Relaxed structures: P63/mmc CaIn2P2(0001) on F-43m GaP(111)B

4 cells of CaIn2P2(0001) on 4 of GaP(111)B, with [1-210] along [10-1]; the film is strained by −4.8% and −4.8% in the plane and +3.2% along its normal. The learned potential PET-MAD placed the film on the substrate, for up to three pairs of terminations. DFT then relaxed up to 6 Å on each side of the interface, with the rest of the substrate held and the rest of the film rigid, and the same atoms of each slab alone.

The interface (12 Ca, 32 Ga, 24 In and 56 P atoms), relaxed in r2SCAN+rVV10:
124
Lattice="7.6854 0 0 -3.8427 6.6558 0 0 0 64" pbc="T T F"
P 3.844 4.443 6.594
Ga 3.846 2.469 8.109
Ga -2.137 5.426 8.115
Ga 2.137 5.429 8.114
P 3.84 0.002 8.58
Ga 0.003 2.227 8.909
P 1.94 3.34 9.203
P 5.75 3.339 9.206
P 3.843 6.647 9.203
Ga 3.841 0.005 11.128
Ga -0.001 0.017 11.539
Ga -1.903 3.321 11.541
Ga 1.908 3.322 11.54
P 1.972 1.081 12.199
P 5.71 1.078 12.198
P 3.844 4.438 12.244
P 0.001 4.501 12.198
Ga 1.921 1.109 14.564
Ga 5.764 1.109 14.564
Ga 0 4.437 14.564
Ga 3.843 4.437 14.564
P 0 2.219 15.348
P 3.843 2.219 15.348
P -1.921 5.546 15.348
P 1.921 5.546 15.348
Ga 0 2.219 17.702
Ga 3.843 2.219 17.702
Ga -1.921 5.546 17.702
Ga 1.921 5.546 17.702
P 0 0 18.486
P 3.843 0 18.486
P -1.921 3.328 18.486
P 1.921 3.328 18.486
Ga 0 0 20.839
Ga 3.843 0 20.839
Ga -1.921 3.328 20.839
Ga 1.921 3.328 20.839
P 1.921 1.109 21.624
P 5.764 1.109 21.624
P 0 4.437 21.624
P 3.843 4.437 21.624
Ga 1.921 1.109 23.977
Ga 5.764 1.109 23.977
Ga 0 4.437 23.977
Ga 3.843 4.437 23.977
P 0 2.219 24.761
P 3.843 2.219 24.761
P -1.921 5.546 24.761
P 1.921 5.546 24.761
Ga -0.002 2.225 27.104
Ga -1.911 5.54 27.106
Ga 1.914 5.544 27.104
Ga 3.851 2.213 27.161
P -3.841 6.654 27.848
P -1.893 3.343 27.941
P 1.899 3.34 27.92
P 0.001 6.623 27.941
Ga -3.843 6.655 30.181
Ga -1.825 3.37 30.315
Ga 1.849 3.369 30.279
Ga 0.011 6.549 30.315
P 1.925 1.111 30.93
P 5.764 1.109 30.929
P 3.842 4.432 30.931
In -0.037 4.458 32.436
In 1.878 1.104 33.413
In 5.787 1.096 33.411
In 3.825 4.476 33.413
P -0.012 2.443 34.34
P 1.72 5.444 34.34
P -1.759 5.452 34.346
P 3.834 2.223 34.546
Ca 7.671 0.008 36.17
Ca -1.918 3.344 36.31
Ca 1.895 3.342 36.31
Ca -0.013 6.644 36.31
P 1.909 1.116 38.09
P 5.751 1.116 38.09
P -0.013 4.444 38.09
P 3.83 4.444 38.09
In -0.013 2.225 39.349
In 3.83 2.225 39.349
In -1.935 5.553 39.349
In 1.908 5.553 39.349
In -0.025 2.228 42.124
In 3.817 2.228 42.124
In -1.947 5.556 42.124
In 1.896 5.556 42.124
P 1.895 1.119 43.384
P 5.738 1.119 43.384
P -0.026 4.447 43.384
P 3.816 4.447 43.384
Ca 3.816 0.01 45.234
Ca 7.659 0.01 45.234
Ca 1.894 3.338 45.234
Ca 5.737 3.338 45.234
P -0.026 2.229 47.083
P 3.816 2.229 47.083
P -1.948 5.557 47.083
P 1.895 5.557 47.083
In 1.896 1.12 48.342
In 5.738 1.12 48.342
In -0.026 4.448 48.342
In 3.817 4.448 48.342
In 1.908 1.117 51.117
In 5.751 1.117 51.117
In -0.013 4.444 51.117
In 3.829 4.444 51.117
P -0.013 2.226 52.377
P 3.83 2.226 52.377
P -1.934 5.554 52.377
P 1.909 5.554 52.377
Ca 3.828 0.008 54.271
Ca 7.671 0.008 54.271
Ca 1.907 3.336 54.271
Ca 5.749 3.336 54.271
P 1.907 1.118 56.042
P 5.75 1.118 56.042
P -0.014 4.446 56.042
P 3.829 4.446 56.042
In -0.013 2.225 57.372
In 3.83 2.225 57.372
In -1.934 5.553 57.372
In 1.908 5.553 57.372

The strained slab of P63/mmc CaIn2P2(0001) alone (12 Ca, 24 In and 24 P atoms), relaxed in r2SCAN+rVV10:
60
Lattice="7.6854 0 0 -3.8427 6.6558 0 0 0 38.4" pbc="T T F"
In 2.027 1.115 6.878
In 4.371 4.048 6.877
In 5.694 1.37 7.469
P 2.313 5.557 7.745
In 0.102 4.526 7.772
P 0.124 2.19 8.579
P -1.921 5.597 8.608
P 3.741 2.192 8.791
Ca 5.752 3.331 10.419
Ca -3.826 6.642 10.377
Ca 3.79 0.034 10.497
Ca 1.942 3.311 10.486
P 1.915 1.112 12.269
P 5.757 1.112 12.269
P -0.007 4.44 12.269
P 3.836 4.44 12.269
In -0.007 2.221 13.529
In 3.836 2.221 13.529
In -1.928 5.549 13.529
In 1.914 5.549 13.529
In -0.019 2.224 16.304
In 3.824 2.224 16.304
In -1.941 5.552 16.304
In 1.902 5.552 16.304
P 1.901 1.115 17.564
P 5.744 1.115 17.564
P -0.02 4.443 17.564
P 3.823 4.443 17.564
Ca 3.822 0.006 19.414
Ca 7.665 0.006 19.414
Ca 1.901 3.334 19.414
Ca 5.743 3.334 19.414
P -0.02 2.225 21.263
P 3.822 2.225 21.263
P -1.942 5.553 21.263
P 1.901 5.553 21.263
In 1.902 1.116 22.522
In 5.745 1.116 22.522
In -0.019 4.444 22.522
In 3.823 4.444 22.522
In 1.914 1.113 25.297
In 5.757 1.113 25.297
In -0.007 4.441 25.297
In 3.836 4.441 25.297
P -0.007 2.222 26.557
P 3.836 2.222 26.557
P -1.928 5.55 26.557
P 1.915 5.55 26.557
Ca 3.834 0.005 28.451
Ca 7.677 0.005 28.451
Ca 1.913 3.333 28.451
Ca 5.755 3.333 28.451
P 1.913 1.114 30.221
P 5.756 1.114 30.221
P -0.008 4.442 30.221
P 3.835 4.442 30.221
In -0.007 2.221 31.552
In 3.836 2.221 31.552
In -1.928 5.549 31.552
In 1.915 5.549 31.552

The interface (12 Ca, 32 Ga, 24 In and 56 P atoms), relaxed in r2SCAN+rVV10:
124
Lattice="7.6854 0 0 -3.8427 6.6558 0 0 0 64" pbc="T T F"
Ga 1.921 1.27 7.346
Ga 0.139 4.359 7.344
Ga 3.709 4.362 7.344
P -0.211 2.099 7.447
P 4.053 2.099 7.446
P 1.922 5.79 7.448
P -1.918 5.549 7.515
Ga -0.006 2.216 9.838
Ga 3.852 2.216 9.838
Ga 1.924 5.557 9.839
Ga -1.919 5.549 9.926
P 3.851 0.005 10.664
P 7.681 0.006 10.664
P 1.923 3.329 10.652
P 5.765 3.322 10.664
Ga 0 0 13.007
Ga 3.843 0 13.007
Ga -1.921 3.328 13.007
Ga 1.921 3.328 13.007
P 1.921 1.109 13.792
P 5.764 1.109 13.792
P 0 4.437 13.792
P 3.843 4.437 13.792
Ga 1.921 1.109 16.145
Ga 5.764 1.109 16.145
Ga 0 4.437 16.145
Ga 3.843 4.437 16.145
P 0 2.219 16.929
P 3.843 2.219 16.929
P -1.921 5.546 16.929
P 1.921 5.546 16.929
Ga 0 2.219 19.282
Ga 3.843 2.219 19.282
Ga -1.921 5.546 19.282
Ga 1.921 5.546 19.282
P 0 0 20.067
P 3.843 0 20.067
P -1.921 3.328 20.067
P 1.921 3.328 20.067
Ga 0 0 22.42
Ga 3.843 0 22.42
Ga -1.921 3.328 22.42
Ga 1.921 3.328 22.42
P 1.921 1.109 23.204
P 5.764 1.109 23.204
P 0 4.437 23.204
P 3.843 4.437 23.204
Ga 5.759 1.09 25.497
Ga 1.918 1.121 25.588
Ga -0.016 4.457 25.58
Ga 3.855 4.46 25.58
P -0.062 2.21 26.302
P 3.897 2.213 26.304
P 1.918 5.576 26.341
P -1.922 5.571 26.439
Ga -0.121 2.163 28.642
Ga 3.951 2.173 28.646
Ga 1.919 5.597 28.715
Ga -1.923 5.608 28.839
P 1.91 3.287 28.938
P 3.889 0.021 29.648
P 7.637 0.013 29.647
P -1.922 3.379 29.671
Ga 1.932 2.454 31.038
In 0.175 0.62 32.24
In 3.717 0.614 32.245
In -1.894 3.725 32.315
In 1.97 4.24 32.752
P -1.899 5.982 33.532
P 1.949 6.507 33.615
P 0.028 2.818 33.73
P 3.888 2.802 33.74
Ca 1.952 1.728 35.485
Ca 0.048 5.113 35.494
Ca 3.856 5.108 35.498
Ca 5.801 1.817 35.64
P 0.032 0.664 37.354
P 3.875 0.664 37.354
P -1.889 3.992 37.354
P 1.954 3.992 37.354
In 0.032 2.883 38.613
In 3.875 2.883 38.613
In -1.889 6.211 38.613
In 1.953 6.211 38.613
In 0.028 2.895 41.388
In 3.871 2.895 41.388
In -1.893 6.223 41.388
In 1.95 6.223 41.388
P 0.028 0.677 42.648
P 3.871 0.677 42.648
P -1.893 4.005 42.648
P 1.95 4.005 42.648
Ca 1.949 1.787 44.498
Ca 5.792 1.787 44.498
Ca 0.028 5.115 44.498
Ca 3.87 5.115 44.498
P 0.028 2.896 46.347
P 3.871 2.896 46.347
P -1.893 6.224 46.347
P 1.95 6.224 46.347
In 0.029 0.677 47.606
In 3.872 0.677 47.606
In -1.892 4.005 47.606
In 1.95 4.005 47.606
In 0.033 0.665 50.381
In 3.875 0.665 50.381
In -1.889 3.993 50.381
In 1.954 3.993 50.381
P 0.033 2.883 51.641
P 3.875 2.883 51.641
P -1.889 6.211 51.641
P 1.954 6.211 51.641
Ca 1.954 1.776 53.535
Ca 5.797 1.776 53.535
Ca 0.033 5.104 53.535
Ca 3.875 5.104 53.535
P 0.033 0.666 55.306
P 3.876 0.666 55.306
P -1.888 3.994 55.306
P 1.954 3.994 55.306
In 0.032 2.883 56.637
In 3.875 2.883 56.637
In -1.889 6.211 56.637
In 1.953 6.211 56.637
